Relaxed structures: V2RhC

In V2RhC, every V atom was replaced by Ti, Mo or W. Each began in the structure of V2RhC, and the atoms and the lattice relaxed within its symmetry.

V2RhC (P63/mmc), relaxed in LDA (GPAW):
{"group": "P6_3/mmc", "cell": {"a": 2.815, "c": 12.754}, "sites": [["C", "2a", 0, 0, 0], ["Rh", "2c", "1/3", "2/3", 0.25], ["V", "4f", "1/3", "2/3", 0.5879]]}

V2RhC (P63/mmc), relaxed in r2SCAN+SOC (our DFT code):
{"group": "P6_3/mmc", "cell": {"a": 2.854, "c": 12.89}, "sites": [["C", "2a", 0, 0, 0], ["Rh", "2c", "1/3", "2/3", 0.25], ["V", "4f", "1/3", "2/3", 0.588]]}

Ti2RhC (P63/mmc), relaxed in PBEsol (our DFT code):
{"group": "P6_3/mmc", "cell": {"a": 2.967, "c": 12.984}, "sites": [["C", "2a", 0, 0, 0], ["Rh", "2c", "1/3", "2/3", 0.25], ["Ti", "4f", "1/3", "2/3", 0.593]]}

Ti2RhC (P63/mmc), relaxed in LDA (GPAW):
{"group": "P6_3/mmc", "cell": {"a": 2.947, "c": 12.877}, "sites": [["C", "2a", 0, 0, 0], ["Rh", "2c", "1/3", "2/3", 0.25], ["Ti", "4f", "1/3", "2/3", 0.5932]]}

Ti2RhC (P63/mmc), relaxed in r2SCAN+SOC (our DFT code):
{"group": "P6_3/mmc", "cell": {"a": 3.0, "c": 12.989}, "sites": [["C", "2a", 0, 0, 0], ["Rh", "2c", "1/3", "2/3", 0.25], ["Ti", "4f", "1/3", "2/3", 0.5935]]}

Mo2RhC (P63/mmc), relaxed in PBEsol (our DFT code):
{"group": "P6_3/mmc", "cell": {"a": 2.989, "c": 13.144}, "sites": [["C", "2a", 0, 0, 0], ["Mo", "4f", "1/3", "2/3", 0.588], ["Rh", "2c", "1/3", "2/3", 0.25]]}

Mo2RhC (P63/mmc), relaxed in LDA (GPAW):
{"group": "P6_3/mmc", "cell": {"a": 2.97, "c": 13.051}, "sites": [["C", "2a", 0, 0, 0], ["Mo", "4f", "1/3", "2/3", 0.588], ["Rh", "2c", "1/3", "2/3", 0.25]]}

Mo2RhC (P63/mmc), relaxed in r2SCAN+SOC (our DFT code):
{"group": "P6_3/mmc", "cell": {"a": 3.012, "c": 13.18}, "sites": [["C", "2a", 0, 0, 0], ["Mo", "4f", "1/3", "2/3", 0.5879], ["Rh", "2c", "1/3", "2/3", 0.25]]}

W2RhC (P63/mmc), relaxed in PBEsol (our DFT code):
{"group": "P6_3/mmc", "cell": {"a": 3.003, "c": 13.139}, "sites": [["C", "2a", 0, 0, 0], ["Rh", "2c", "1/3", "2/3", 0.25], ["W", "4f", "1/3", "2/3", 0.589]]}

W2RhC (P63/mmc), relaxed in LDA (GPAW):
{"group": "P6_3/mmc", "cell": {"a": 2.984, "c": 13.052}, "sites": [["C", "2a", 0, 0, 0], ["Rh", "2c", "1/3", "2/3", 0.25], ["W", "4f", "1/3", "2/3", 0.5889]]}

W2RhC (P63/mmc), relaxed in r2SCAN+SOC (our DFT code):
{"group": "P6_3/mmc", "cell": {"a": 3.018, "c": 13.167}, "sites": [["C", "2a", 0, 0, 0], ["Rh", "2c", "1/3", "2/3", 0.25], ["W", "4f", "1/3", "2/3", 0.5889]]}

Ti2RhC (P63/mmc), held on the lattice of V2RhC, relaxed in r2SCAN (our DFT code):
{"group": "P6_3/mmc", "cell": {"a": 2.853, "c": 12.89}, "sites": [["C", "2a", 0, 0, 0], ["Rh", "2c", "1/3", "2/3", 0.25], ["Ti", "4f", "1/3", "2/3", 0.594]]}

Ti2RhC (P63/mmc), held on the lattice of V2RhC, relaxed in PBEsol (our DFT code):
{"group": "P6_3/mmc", "cell": {"a": 2.832, "c": 12.854}, "sites": [["C", "2a", 0, 0, 0], ["Rh", "2c", "1/3", "2/3", 0.25], ["Ti", "4f", "1/3", "2/3", 0.5938]]}

Ti2RhC (P63/mmc), held on the lattice of V2RhC, relaxed in LDA (GPAW):
{"group": "P6_3/mmc", "cell": {"a": 2.815, "c": 12.754}, "sites": [["C", "2a", 0, 0, 0], ["Rh", "2c", "1/3", "2/3", 0.25], ["Ti", "4f", "1/3", "2/3", 0.5939]]}

Ti2RhC (P63/mmc), held on the lattice of V2RhC, relaxed in r2SCAN+SOC (our DFT code):
{"group": "P6_3/mmc", "cell": {"a": 2.854, "c": 12.89}, "sites": [["C", "2a", 0, 0, 0], ["Rh", "2c", "1/3", "2/3", 0.25], ["Ti", "4f", "1/3", "2/3", 0.594]]}
